Relaxed structures: P63/mmc InSe(0001) on P-3m1 La2O2Se(0001)

7 cells of InSe(0001) on 7 of La2O2Se(0001), with [5-1-40] along [5-4-10]; the film is strained by +1.2% and +1.2% in the plane and −0.7% along its normal. The learned potential PET-MAD placed the film on the substrate, for up to three pairs of terminations. DFT then relaxed up to 6 Å on each side of the interface, with the rest of the substrate held and the rest of the film rigid, and the same atoms of each slab alone.

The interface (42 In, 42 La, 42 O and 63 Se atoms), relaxed in r2SCAN+rVV10:
189
Lattice="-2.037 10.5846 0 -8.148 -7.0564 0 0 0 57.6" pbc="T T F"
O -8.15 -4.706 6.519
O -6.113 -1.178 6.519
O -2.039 -1.178 6.519
O -8.15 2.351 6.519
O -4.076 2.351 6.519
O -6.113 5.879 6.519
O -2.039 5.879 6.519
La -8.151 -2.352 7.064
La -4.077 -2.352 7.064
La -6.114 1.176 7.064
La -2.04 1.176 7.064
La -8.151 4.704 7.064
La -4.077 4.704 7.064
La -2.04 8.232 7.064
Se -6.112 -3.525 9.144
Se -8.149 0.003 9.144
Se -4.075 0.003 9.144
Se -0.001 0.003 9.144
Se -6.112 3.531 9.144
Se -2.038 3.531 9.144
Se -4.075 7.059 9.144
La -8.148 -4.704 11.217
La -6.111 -1.176 11.217
La -2.037 -1.176 11.217
La -8.148 2.352 11.217
La -4.074 2.352 11.217
La -6.111 5.88 11.217
La -2.037 5.88 11.217
O -8.148 -2.352 11.848
O -4.074 -2.352 11.848
O -6.111 1.176 11.848
O -2.037 1.176 11.848
O -8.148 4.704 11.848
O -4.074 4.704 11.848
O -2.037 8.232 11.848
O -8.148 -4.704 13.618
O -6.111 -1.176 13.618
O -2.037 -1.176 13.618
O -8.148 2.352 13.618
O -4.074 2.352 13.618
O -6.111 5.88 13.618
O -2.037 5.88 13.618
La -8.148 -2.352 14.248
La -4.074 -2.352 14.248
La -6.111 1.176 14.248
La -2.037 1.176 14.248
La -8.148 4.704 14.248
La -4.074 4.704 14.248
La -2.037 8.232 14.248
Se -6.111 -3.528 16.309
Se -8.148 0 16.309
Se -4.074 0 16.309
Se 0 0 16.309
Se -6.111 3.528 16.309
Se -2.037 3.528 16.309
Se -4.074 7.056 16.309
La -8.148 -4.704 18.37
La -6.111 -1.176 18.37
La -2.037 -1.176 18.37
La -8.148 2.352 18.37
La -4.074 2.352 18.37
La -6.111 5.88 18.37
La -2.037 5.88 18.37
O -8.148 -2.352 19
O -4.074 -2.352 19
O -6.111 1.176 19
O -2.037 1.176 19
O -8.148 4.704 19
O -4.074 4.704 19
O -2.037 8.232 19
O -8.148 -4.704 20.77
O -6.111 -1.176 20.77
O -2.037 -1.176 20.77
O -8.148 2.352 20.77
O -4.074 2.352 20.77
O -6.111 5.88 20.77
O -2.037 5.88 20.77
La -8.148 -2.353 21.399
La -4.074 -2.353 21.399
La -6.111 1.176 21.399
La -2.037 1.176 21.397
La -8.147 4.704 21.399
La -4.074 4.705 21.399
La -2.037 8.233 21.399
Se -8.148 -7.051 23.462
Se -6.115 -3.534 23.462
Se -8.148 0.001 23.459
Se -4.069 -0.004 23.462
Se -6.105 3.527 23.463
Se -2.043 3.526 23.462
Se -4.076 7.062 23.462
La -8.154 -4.716 25.518
La -6.108 -1.186 25.504
La -2.043 -1.166 25.519
La -8.142 2.359 25.509
La -4.062 2.352 25.52
La -6.112 5.88 25.531
La -2.048 5.884 25.507
O -8.206 -2.365 26.034
O -6.066 1.134 26.039
O -2.02 8.291 26.041
O -4.089 -2.362 26.072
O -2.038 1.174 26.076
O -8.14 4.694 26.076
O -4.074 4.723 26.075
Se -7.923 -6.261 28.958
Se -7.3 -2.212 29.017
Se -3.55 -0.696 28.961
Se -6.777 1.831 29.014
Se -2.957 3.316 28.964
Se -6.167 5.842 29.013
Se -2.393 7.321 29.01
In -4.981 -2.542 30.238
In -1.232 -1.04 30.222
In -4.412 1.48 30.224
In -0.637 2.971 30.225
In -7.65 4.005 30.235
In -3.837 5.48 30.236
In -8.208 -0.038 30.256
In -4.996 -2.559 33.023
In -1.221 -1.049 33.021
In -8.206 -0.038 33.034
In -4.425 1.474 33.021
In -0.639 2.987 33.022
In -7.627 4.001 33.021
In -3.845 5.499 33.021
Se -7.915 -6.255 34.26
Se -7.333 -2.223 34.26
Se -3.55 -0.71 34.26
Se -6.751 1.81 34.26
Se -2.968 3.322 34.26
Se -6.169 5.842 34.26
Se -2.386 7.354 34.26
Se -5.005 -2.559 37.38
Se -1.222 -1.047 37.38
Se -8.206 -0.039 37.38
Se -4.423 1.473 37.38
Se -0.64 2.985 37.38
Se -7.624 3.993 37.38
Se -3.841 5.505 37.38
In -7.915 -6.255 38.621
In -7.333 -2.223 38.621
In -3.55 -0.711 38.621
In -6.751 1.809 38.621
In -2.968 3.321 38.621
In -6.169 5.841 38.621
In -2.386 7.353 38.621
In -7.917 -6.252 41.417
In -7.335 -2.22 41.417
In -3.552 -0.708 41.417
In -6.753 1.812 41.417
In -2.97 3.324 41.417
In -6.17 5.844 41.417
In -2.388 7.356 41.417
Se -5.006 -2.556 42.658
Se -1.223 -1.044 42.658
Se -8.207 -0.036 42.658
Se -4.424 1.476 42.658
Se -0.641 2.988 42.658
Se -7.625 3.996 42.658
Se -3.842 5.508 42.658
Se -7.914 -6.253 45.782
Se -7.332 -2.221 45.782
Se -3.549 -0.709 45.782
Se -6.75 1.811 45.782
Se -2.967 3.323 45.782
Se -6.168 5.844 45.782
Se -2.385 7.356 45.782
In -5.004 -2.557 47.022
In -1.221 -1.045 47.022
In -8.205 -0.037 47.022
In -4.422 1.475 47.022
In -0.639 2.987 47.022
In -7.623 3.996 47.022
In -3.84 5.508 47.022
In -4.996 -2.558 49.822
In -1.213 -1.045 49.822
In -8.197 -0.037 49.822
In -4.414 1.475 49.822
In -0.631 2.987 49.822
In -7.615 3.995 49.822
In -3.832 5.507 49.822
Se -7.905 -6.255 51.065
Se -7.323 -2.223 51.065
Se -3.54 -0.711 51.065
Se -6.741 1.809 51.065
Se -2.958 3.321 51.065
Se -6.159 5.841 51.065
Se -2.376 7.353 51.065

The strained slab of P63/mmc InSe(0001) alone (42 In and 42 Se atoms), relaxed in r2SCAN+rVV10:
84
Lattice="-2.037 10.5846 0 -8.148 -7.0564 0 0 0 35.84" pbc="T T F"
Se -7.915 -6.254 6.877
Se -7.333 -2.222 6.877
Se -3.55 -0.71 6.877
Se -6.751 1.811 6.877
Se -2.968 3.323 6.877
Se -6.169 5.843 6.877
Se -2.386 7.355 6.877
In -5.005 -2.557 8.121
In -1.222 -1.045 8.121
In -8.206 -0.037 8.121
In -4.423 1.475 8.121
In -0.64 2.987 8.121
In -7.624 3.995 8.121
In -3.841 5.507 8.121
In -5.013 -2.557 10.92
In -1.23 -1.045 10.92
In -8.213 -0.037 10.92
In -4.431 1.475 10.92
In -0.647 2.988 10.92
In -7.631 3.996 10.92
In -3.849 5.508 10.92
Se -7.923 -6.253 12.157
Se -7.341 -2.22 12.157
Se -3.558 -0.708 12.157
Se -6.759 1.812 12.157
Se -2.976 3.324 12.157
Se -6.177 5.844 12.157
Se -2.394 7.356 12.157
Se -5.013 -2.557 15.277
Se -1.23 -1.045 15.277
Se -8.214 -0.037 15.277
Se -4.431 1.475 15.277
Se -0.648 2.987 15.277
Se -7.632 3.995 15.277
Se -3.849 5.507 15.277
In -7.924 -6.253 16.519
In -7.342 -2.221 16.519
In -3.559 -0.709 16.519
In -6.76 1.811 16.519
In -2.977 3.323 16.519
In -6.178 5.843 16.519
In -2.395 7.355 16.519
In -7.925 -6.25 19.314
In -7.343 -2.218 19.314
In -3.56 -0.706 19.314
In -6.761 1.814 19.314
In -2.978 3.326 19.314
In -6.179 5.846 19.314
In -2.396 7.359 19.314
Se -5.015 -2.554 20.555
Se -1.232 -1.042 20.555
Se -8.216 -0.034 20.555
Se -4.433 1.478 20.555
Se -0.65 2.99 20.555
Se -7.634 3.998 20.555
Se -3.851 5.511 20.555
Se -7.923 -6.251 23.679
Se -7.341 -2.219 23.679
Se -3.558 -0.707 23.679
Se -6.759 1.814 23.679
Se -2.976 3.326 23.679
Se -6.177 5.846 23.679
Se -2.394 7.358 23.679
In -5.013 -2.555 24.92
In -1.23 -1.042 24.92
In -8.214 -0.034 24.92
In -4.431 1.478 24.92
In -0.648 2.99 24.92
In -7.632 3.998 24.92
In -3.849 5.51 24.92
In -5.005 -2.555 27.719
In -1.222 -1.043 27.719
In -8.206 -0.035 27.719
In -4.423 1.477 27.719
In -0.639 2.989 27.719
In -7.623 3.997 27.719
In -3.841 5.509 27.719
Se -7.914 -6.253 28.963
Se -7.332 -2.221 28.963
Se -3.549 -0.709 28.963
Se -6.75 1.811 28.963
Se -2.967 3.323 28.963
Se -6.168 5.843 28.963
Se -2.385 7.356 28.963
